Relaxed structures from a DFT study of an O vacancy near the interface of amorphous HfO2 on amorphous In3GaZn2O8

They can include metastable forms and reference structures, such as a clean host or a free molecule. Learned potentials proposed many of the starting structures, and made any amorphous part.

A periodic cell (Ga20Hf80In60O319Zn40, charge +2), relaxed in HSE06:
519
Lattice="11 11 0 -11 11 0 0 0 26.6804" pbc="T T T"
O 4.355 5.81 0.326
In 1.715 9.251 0.253
O 4.336 16.784 0.318
In 1.727 20.247 0.27
O -5.94 11.02 0.514
O 5.062 11.06 0.516
O -7.511 8.291 0.705
O 3.474 8.301 0.702
Ga 0.817 4.084 0.753
Ga 0.831 15.094 0.764
O -0.508 5.399 0.931
O -0.497 16.404 0.902
In -1.36 1.83 0.96
In -1.363 12.835 0.978
O 0.402 7.796 1.125
Zn -5.932 12.876 1.107
Zn 5.081 12.917 1.102
O 0.43 18.779 1.105
O -3.969 5.302 1.429
Zn -4.112 7.382 1.424
Zn 6.904 7.406 1.41
O -3.962 16.325 1.414
O -3.601 9.691 1.479
O 7.438 9.692 1.455
O -2.139 18.372 1.539
O -2.161 7.359 1.552
In -1.431 9.413 1.791
O 0.659 10.257 1.842
In -1.399 20.412 1.793
O 0.588 2.587 1.907
O 1.935 5.084 1.945
In 4.855 9.533 1.927
In -9.106 11.946 1.906
In 1.909 11.973 1.872
O 0.597 13.603 1.913
O 0.678 21.221 1.882
In -6.146 9.518 1.958
O 1.941 16.08 1.976
In 3.648 6.546 2.103
In 3.665 17.528 2.108
Zn -3.798 11.424 2.334
Zn 7.203 11.42 2.306
In -2.101 16.287 2.341
In -2.112 5.275 2.372
Ga 0.718 6.461 2.405
O -7.45 13.151 2.42
O 3.559 13.185 2.404
Zn -5.07 15.135 2.399
Ga 0.742 17.475 2.411
O -1.789 11.425 2.499
O 9.217 11.426 2.498
O -4.561 13.29 2.514
O 6.443 13.29 2.532
Zn 5.945 15.138 2.466
O 5.376 7.641 2.735
O -1.839 3.21 2.794
O -5.62 7.628 2.768
O 3.098 10.436 2.836
O -1.835 14.226 2.77
O -7.906 10.41 2.895
Zn 3.013 3.827 3.24
O 2.098 7.385 3.256
Zn 3.017 14.826 3.285
O 2.125 18.384 3.261
O 4.601 5.038 3.406
O 5.749 10.705 3.536
O 4.606 16.043 3.453
In 1.47 9.291 3.574
O -5.264 10.709 3.556
O -0.512 16.988 3.648
O -0.523 5.99 3.666
In 1.51 20.27 3.688
Zn -6.828 11.846 3.84
Zn 4.19 11.853 3.797
O -0.8 9.098 3.859
O -0.76 20.096 3.881
In -0.023 3.324 4.018
Zn 7.757 13.425 4.004
Zn -3.237 13.454 3.972
In -0.017 14.364 4.011
O -3.109 16.63 4.234
O 0.615 1.261 4.33
O -3.116 5.61 4.267
O 0.584 12.303 4.315
In 9.897 11.102 4.537
In 5.763 6.572 4.621
In -1.101 11.099 4.551
O 1.818 4.005 4.707
In -5.249 6.565 4.687
In -1.777 7.392 4.701
In -1.781 18.386 4.674
O 7.264 8.1 4.839
O 1.83 15.004 4.759
O -3.74 8.083 4.91
O 7.964 11.648 4.985
O -3.034 11.677 4.954
In -4.414 9.926 5.316
In 6.596 9.919 5.316
O 3.428 12.37 5.442
O -7.6 12.281 5.497
O 3.791 6.901 5.568
O 1.811 9.487 5.575
O -1.221 14.697 5.646
O -1.238 3.613 5.666
O -9.197 9.294 5.743
O -3.955 14.106 5.676
O 7.039 14.06 5.725
O 3.803 17.878 5.682
Ga -2.927 4.627 5.875
Ga -2.928 15.665 5.858
In 2.543 5.274 6.17
O 4.675 9.72 6.246
In 1.475 12.08 6.211
In 2.581 16.234 6.245
Ga 3.262 8.505 6.264
O -6.305 9.683 6.323
In -9.529 12.045 6.268
O -4.701 16.54 6.333
O -4.687 5.49 6.38
Ga -7.693 8.443 6.504
O -0.379 10.96 6.544
O 10.579 10.974 6.547
O -1.038 7.874 6.573
O -1.142 18.885 6.568
Ga 4.207 11.427 6.807
Zn -5.522 14.608 6.805
Ga -6.795 11.383 6.894
Zn 5.486 14.571 6.887
Zn 0.43 9.101 6.999
In -3.44 12.42 6.952
In 7.556 12.372 6.994
Zn 0.279 20.12 6.983
O -3.651 10.352 7.209
O 7.303 10.313 7.257
O 3.801 4.251 7.4
O 0.954 5.447 7.445
O -5.496 12.568 7.375
O -2.183 5.266 7.482
O 5.5 12.524 7.455
O 3.819 15.225 7.512
O -2.226 16.287 7.478
O 0.999 16.465 7.513
In -0.46 3.894 7.685
In -0.467 14.946 7.673
O 2.707 11.298 7.846
O 0.779 2.166 7.939
O 2.433 8.185 7.863
O -8.303 11.243 7.918
O 0.798 13.205 7.914
Ga -1.774 6.979 7.955
Ga -1.897 18.02 7.965
O -1.98 13.293 8.06
O -2.011 2.239 8.152
Zn -4.581 5.998 8.205
Zn -4.677 17.067 8.155
O 2.784 19.069 8.233
In -0.751 11.585 8.536
In 10.257 11.509 8.588
O -3.399 7.492 8.755
O 7.495 7.536 8.772
O 6.33 15.028 8.836
O -4.709 15.102 8.776
Zn 1.523 6.678 8.888
O 0.355 9.742 8.919
O 0.441 20.714 8.871
In -4.092 9.543 9.037
Zn 1.457 17.677 8.995
In 6.968 9.644 9.171
In 2.564 9.785 9.347
Zn 2.09 12.911 9.349
O -0.635 17.972 9.314
In 4.273 4.414 9.445
O -0.526 7.04 9.377
Zn 5.288 12.137 9.444
Zn -5.636 12.28 9.373
Zn -8.908 12.848 9.356
In -8.416 9.718 9.529
O -6.034 10.355 9.592
In 4.31 15.416 9.552
O -2.143 10.066 9.698
In -3.027 3.286 9.801
O -1.002 4.194 9.815
O -5.714 6.377 9.85
O 5.203 6.436 9.814
O 9.002 9.962 9.761
O 4.734 10.201 9.789
O 7.157 12.023 9.773
O -3.794 12.344 9.761
In -3.038 14.365 9.761
O -1.014 15.183 9.808
O -7.066 13.413 9.869
O 3.952 13.401 9.889
O 2.623 5.504 10.108
Ga -0.796 8.843 10.155
O 2.673 16.61 10.248
Ga -0.533 19.743 10.267
O -0.638 1.139 10.54
O 2.025 8.079 10.495
O -0.674 12.137 10.519
O 2.289 11.378 10.707
O 1.309 18.982 10.689
Ga -1.219 5.846 10.816
O -8.704 11.366 10.751
Ga -1.249 16.847 10.793
In -4.007 6.99 11.037
In 6.951 7.004 10.993
O -4.41 9.001 11.123
O 1.585 2.832 11.186
O -2.998 5.206 11.225
In 3.724 7.079 11.164
O 6.533 9.023 11.204
O 1.602 13.903 11.184
O -3.049 16.205 11.19
In 3.792 18.116 11.173
O -1.893 7.615 11.347
In 8.485 11.49 11.276
In -2.609 11.572 11.252
O -1.906 18.594 11.347
In -0.448 2.967 11.601
O -7.447 9.082 11.578
Ga -5.856 10.067 11.558
In -0.434 13.956 11.591
Ga 5.036 10.021 11.745
Zn 0.699 11.303 11.738
O -2.555 2.632 11.79
Zn -10.282 11.32 11.834
O -2.509 13.662 11.819
O -0.138 9.508 11.857
In -7.446 12.851 11.904
In 3.535 12.857 11.907
In 2.001 4.67 11.97
O -6.981 14.975 12.115
O 4.049 15.005 12.107
In 2.025 15.723 12.078
O -0.237 20.617 12.075
O -0.131 5.186 12.189
O -0.138 16.182 12.162
O -5.566 11.826 12.263
O 5.365 11.799 12.318
O 5.356 6.679 12.534
In 1.459 8.298 12.546
O 3.388 9.222 12.495
O -5.575 6.672 12.591
In 1.293 19.262 12.754
O 2.429 6.48 12.893
Zn -3.005 15.153 12.943
Zn -2.894 4.186 12.985
O -2.896 10.604 13.036
In -1.75 8.74 13.12
O 8.145 10.668 13.105
O 2.581 17.522 13.14
In -1.935 19.709 13.11
O -0.152 1.484 13.166
O -0.132 12.368 13.155
Ga 4.904 5.037 13.272
Ga 4.999 15.998 13.287
O -8.345 11.941 13.564
O 2.687 12.023 13.604
O -5.746 9.778 13.665
O 5.444 9.76 13.79
O -0.331 18.451 13.849
O -0.032 7.601 13.869
O 1.238 14.878 13.945
O -4.658 15.042 13.86
O 6.429 15.033 13.868
O 1.321 3.892 13.992
Zn -5.05 7.978 14.006
O -3.173 7.705 14.113
Zn 5.753 7.862 14.082
O -3.329 18.637 14.128
Zn -7.623 10.255 14.24
Zn 3.479 10.31 14.192
Hf -4.625 11.362 14.221
Hf 6.416 11.393 14.259
Hf -0.035 16.549 14.336
O -1.639 4.632 14.406
Hf 0.253 5.634 14.377
O -1.752 15.455 14.401
Hf 1.221 13.007 14.619
O 2.225 19.686 14.595
Hf 1.235 1.979 14.673
Zn -1.135 11.551 14.739
Zn 9.803 11.668 14.682
O 4.37 5.239 15.005
O 4.314 16.234 15.006
O 5.243 12.884 15.204
O 0.499 10.601 15.322
O -5.806 12.859 15.275
Hf 3.138 17.947 15.312
O -10.506 10.88 15.361
O -2.911 11.479 15.377
O 8.093 11.501 15.448
Zn -2.63 6.657 15.574
Zn -2.749 17.67 15.617
O -0.498 2.382 15.675
O -6.083 7.907 15.674
O -0.504 13.263 15.687
O 4.777 7.818 15.76
Hf -5.221 14.833 15.795
Hf 5.82 14.879 15.842
O 1.482 16.867 15.769
O 1.767 5.899 15.966
O 3.135 10.487 16.128
O -0.82 5.997 16.169
O -7.862 10.51 16.212
O -5.108 10.672 16.152
O 5.859 10.689 16.206
O -1.002 16.909 16.203
O -8.48 13.211 16.258
O 2.43 13.183 16.255
Hf -1.628 3.855 16.379
O -4.058 5.488 16.374
O -3.479 13.843 16.39
O 7.543 13.868 16.43
Hf -1.642 14.763 16.391
O -4.164 16.458 16.418
Hf 3.721 6.272 16.642
Hf 1.328 20.659 16.656
Hf 4.289 12.094 16.838
Hf 1.351 9.714 16.858
Hf -6.716 11.928 16.893
O -3.309 7.934 17.076
O 7.571 7.881 17.148
Hf -5.146 8.879 17.177
Hf 5.748 8.905 17.19
O 2.44 18.776 17.212
Hf -3.186 11.957 17.302
O 4.529 14.395 17.344
O -6.753 15.167 17.273
Hf 7.811 11.978 17.356
O -0.241 19.267 17.367
O 2.433 7.902 17.466
O -0.217 8.31 17.457
O 0.199 15.095 17.541
O 0.233 4.144 17.582
Hf 0.627 6.423 17.648
Hf 0.652 17.388 17.593
O -1.497 10.728 17.691
O 9.464 10.714 17.691
Hf 2.171 3.399 17.815
Hf 2.102 14.299 17.88
O -2.243 4.748 18.137
O -2.288 15.666 18.138
O -1.68 2.131 18.226
O 4.957 7.226 18.236
O -5.032 12.403 18.233
O -1.723 13.122 18.236
Hf -3.838 6.019 18.334
O 5.932 12.276 18.296
Hf -1.962 8.861 18.397
O -9.658 10.686 18.411
Hf -3.781 16.941 18.354
Hf -1.979 19.84 18.375
O -5.674 7.449 18.471
O 4.492 9.89 18.523
O -6.493 10.025 18.451
O 7.202 10.006 18.547
O -3.772 10.076 18.514
O 1.298 10.755 18.524
O 2.248 5.361 18.649
O -7.488 12.995 18.621
O 3.369 12.823 18.676
O 2.188 16.179 18.7
O 1.041 2.165 19.079
Hf -0.435 0.616 19.18
O 0.928 13.21 19.164
O 6.024 15.771 19.214
Hf -0.519 11.632 19.27
O -4.961 15.794 19.314
Hf -0.868 3.725 19.413
Hf -7.357 8.214 19.415
Hf 5.241 13.987 19.436
Hf -0.879 14.726 19.425
O -0.263 5.912 19.523
O -2.618 7.221 19.52
Hf 3.538 8.216 19.48
Hf -5.717 14.015 19.535
O -0.28 16.899 19.471
O -2.623 18.206 19.524
O 1.551 18.777 19.759
O 1.502 7.817 19.9
O -0.983 9.569 20.039
Hf -5.072 10.736 20.031
Hf 5.897 10.715 20.039
O -0.94 20.53 19.977
Hf -8.458 11.759 20.052
Hf 2.493 11.766 20.175
O 6.847 13.449 20.485
O -4.152 13.44 20.556
O -2.31 15.546 20.646
Hf 1.564 16.83 20.61
O 3.662 17.609 20.632
O -1.09 1.989 20.66
O -2.262 4.521 20.675
Hf 1.557 5.84 20.669
O 3.637 6.593 20.692
O -8.25 9.787 20.726
O -6.45 12.086 20.703
O 4.525 12.079 20.746
O -1.176 13.022 20.706
O 2.71 9.815 20.812
O 5.051 9.049 20.902
O -5.918 9.081 20.862
O 0.552 4.024 21.008
O -10.31 11.237 20.959
O 0.618 11.267 21.046
O 4.323 14.728 21.126
O 0.455 15.071 21.071
Hf -1.676 6.355 21.16
O -6.672 14.73 21.181
Hf -1.655 17.351 21.151
Hf 0.741 20.129 21.18
Hf 0.693 9.159 21.279
O 7.312 10.636 21.393
O -3.672 10.651 21.392
O -8.652 12.958 21.707
O 2.295 13.013 21.77
O 0.113 6.989 21.93
O 0.143 18.021 21.862
Hf -3.485 3.51 21.97
Hf -3.443 14.534 22.018
Hf 0.365 2.175 22.067
O -2.927 7.631 22.111
Hf 0.292 13.218 22.121
O -2.903 18.617 22.112
Hf 4.415 16.532 22.216
Hf 4.406 5.537 22.284
O -4.567 5.233 22.355
O -4.572 16.233 22.395
O 2.289 16.678 22.506
O 2.27 5.662 22.561
Hf -7.071 9.176 22.599
Hf 3.906 9.189 22.637
Hf -2.782 9.542 22.684
Hf 8.238 9.539 22.668
Hf -6.812 13.183 22.684
Hf 4.176 13.204 22.67
O -0.767 9.42 22.835
O 1.999 19.602 22.806
O -0.743 20.439 22.779
O 1.976 8.598 22.864
O -2.127 16.329 23.036
O -2.136 5.358 23.051
O -6.761 11.07 23.111
O 4.203 11.09 23.131
O -6.162 7.404 23.237
O 6.215 13.394 23.237
O -2.09 2.631 23.252
O 4.808 7.412 23.28
O -4.767 13.402 23.255
O -2.044 13.634 23.283
O 4.061 15.094 23.621
O 0.623 0.705 23.702
O 4.057 4.073 23.666
O 0.588 11.721 23.735
O 0.438 3.276 23.805
Hf -3.731 6.603 23.794
Hf 1.346 6.891 23.847
O 0.456 14.309 23.845
Hf -3.703 17.597 23.801
Hf 1.375 17.899 23.804
O -2.372 10.935 24.249
O 8.642 10.927 24.238
O -3.722 8.669 24.266
O 7.312 8.654 24.263
Hf -1.275 4.235 24.546
O -7.776 12.845 24.562
O 3.24 12.893 24.585
Hf -1.266 15.258 24.586
Hf -0.488 10.287 24.725
Hf -3.437 12.719 24.675
Hf 7.558 12.721 24.652
Hf -0.458 21.274 24.68
O -7.217 9.221 24.825
O 3.779 9.246 24.849
O -0.056 5.923 24.93
O -4.853 11.232 24.936
O 6.161 11.215 24.921
O -0.038 16.95 24.892
O -5.232 5.825 24.993
O 5.782 5.843 24.999
O 2.834 17.33 25.016
O 2.825 6.336 25.051
Hf 1.176 1.93 25.25
O 0.582 8.53 25.249
O 0.619 19.536 25.228
Hf -6.861 11.135 25.264
Hf 4.151 11.168 25.27
Hf 1.177 12.939 25.268
O -2.531 17.227 25.446
O -2.959 3.529 25.457
O -2.57 6.258 25.456
O -2.969 14.534 25.464
Hf 3.841 4.371 25.632
Hf -6.495 7.407 25.592
Hf 4.509 7.426 25.591
Hf 3.853 15.347 25.596
Hf -3.716 9.922 26.089
Hf 7.322 9.923 26.065
O -0.136 0.599 26.178
O -0.408 3.14 26.199
O -1.711 9.178 26.226
O -0.144 11.609 26.208
O -0.41 14.14 26.213
O -1.677 20.171 26.204
O 2.158 3.527 26.283
Zn -4.237 4.694 26.301
O 2.164 14.542 26.293
Zn -4.246 15.697 26.299
Hf -0.982 7.126 26.379
O -5.745 14.226 26.442
O 5.281 14.207 26.386
Hf -0.946 18.139 26.358
O -8.61 11.3 26.496
O 2.381 11.313 26.476
O -4.942 8.309 26.558
O 6.056 8.341 26.552
O -3.035 11.985 26.623
O 7.975 11.986 26.609
